Relaxed structures: InP/In0.625Al0.375P0.625Sb0.375 on InP(001)

Each layer is strained to the substrate's lattice, and an alloy is one quasirandom cell.

Bulk In0.625Al0.375P0.625Sb0.375, strained in its (001) plane (6 Al, 10 In, 10 P and 6 Sb atoms), relaxed in r2SCAN+rVV10:
32
Lattice="8.3226 0 0 0 8.3226 0 0 0 12.083" pbc="T T T"
In 0.07 0.131 0.759
Al 8.291 4.066 0.92
In 4.019 8.233 0.936
Al 4.2 4.185 1.082
P 2.034 4.226 2.245
P 6.296 4.111 2.335
P 1.983 8.249 2.425
Sb 6.27 0.027 2.504
Al 1.9 6.199 3.644
Al 6.401 6.034 3.735
In 2.08 2.115 3.802
Al 6.248 2.272 3.869
P 0 6.157 5.096
Sb 4.144 6.197 5.092
P 8.212 2.138 5.186
P 4.28 2.173 5.191
In 8.195 8.288 6.543
In 4.349 0.13 6.697
In 8.303 4.17 6.715
In 4.183 4.079 6.862
Sb 2.057 0.064 8.224
P 2.034 4.094 8.184
P 6.291 4.224 8.307
P 6.322 8.277 8.316
Al 6.277 6.238 9.59
In 2.098 6.073 9.713
In 6.363 2.106 9.803
In 1.926 2.259 9.896
Sb 4.302 6.082 11.337
Sb 8.227 6.134 11.349
Sb 4.154 2.178 11.492
P 8.295 2.254 11.48

A superlattice of the two layers (11 Al, 37 In, 40 P and 8 Sb atoms), relaxed in r2SCAN:
96
Lattice="8.3226 0 0 0 8.3226 0 0 0 35.7839" pbc="T T T"
In 8.308 8.307 0.549
In 4.181 0.09 0.643
In 0.023 4.161 0.652
In 4.14 4.089 0.752
P 2.058 0.019 2.086
P 6.269 0.002 2.116
P 2.053 4.139 2.193
P 6.268 4.157 2.158
In 2.05 2.051 3.65
In 6.271 2.071 3.632
In 6.243 6.25 3.623
In 2.078 6.267 3.608
P 4.164 2.073 5.099
P 0.004 6.249 5.112
P 4.156 6.248 5.103
P 8.318 2.073 5.154
In 4.159 0 6.598
In 0.002 4.172 6.614
In 4.157 4.159 6.593
In 8.321 8.311 6.619
P 2.084 4.164 8.104
P 6.235 4.165 8.096
P 2.084 8.32 8.093
P 6.235 8.319 8.086
In 2.079 2.072 9.586
In 6.238 2.07 9.575
In 2.079 6.25 9.592
In 6.238 6.252 9.582
P 4.163 2.06 11.071
P 8.315 2.058 11.07
P 4.164 6.266 11.074
P 8.314 6.262 11.078
In 4.174 4.164 12.514
In 8.301 4.156 12.523
In 4.159 0.001 12.602
In 8.318 0.003 12.607
P 2.081 4.164 13.957
P 6.232 4.156 14.019
P 6.234 0.006 14.118
P 2.081 8.321 14.109
In 2.096 2.155 15.508
In 2.075 6.168 15.519
In 6.219 2.125 15.573
In 6.238 6.199 15.551
P 0.026 2.221 17.004
P 0.008 6.117 17.029
P 4.142 6.106 17.032
P 4.124 2.2 17.072
In 0.083 0.024 18.316
Al 0.008 4.152 18.419
In 4.046 8.292 18.379
Al 4.146 4.174 18.457
P 6.263 4.131 19.76
P 2.054 4.23 19.751
P 2.037 8.248 19.93
Sb 6.252 0.023 20.007
Al 6.373 6.017 21.224
Al 1.936 6.198 21.154
In 2.081 2.123 21.303
Al 6.245 2.3 21.338
Sb 4.152 6.192 22.638
P 8.318 6.159 22.578
P 8.202 2.145 22.683
P 4.289 2.179 22.699
In 8.19 8.288 24.056
In 4.352 0.138 24.227
In 8.303 4.177 24.229
In 4.184 4.07 24.402
P 2.029 4.096 25.729
Sb 2.052 0.067 25.762
P 6.297 4.223 25.846
P 6.325 8.277 25.855
Al 6.277 6.236 27.141
In 2.095 6.076 27.273
In 6.364 2.107 27.357
In 1.927 2.261 27.456
Sb 4.307 6.076 28.906
Sb 8.218 6.129 28.918
Sb 4.16 2.177 29.069
P 8.292 2.255 29.05
In 0.067 0.13 30.417
Al 8.277 4.062 30.591
In 4.032 8.226 30.603
Al 4.214 4.184 30.757
P 2.03 4.227 31.901
P 6.301 4.105 32.065
P 1.984 8.241 32.081
Sb 6.28 0.027 32.19
Al 1.894 6.192 33.313
In 2.078 2.116 33.453
Al 6.428 6.052 33.463
Al 6.247 2.244 33.615
P 0.039 6.176 34.832
Sb 4.126 6.196 34.762
P 4.231 2.143 34.905
P 8.256 2.125 34.905
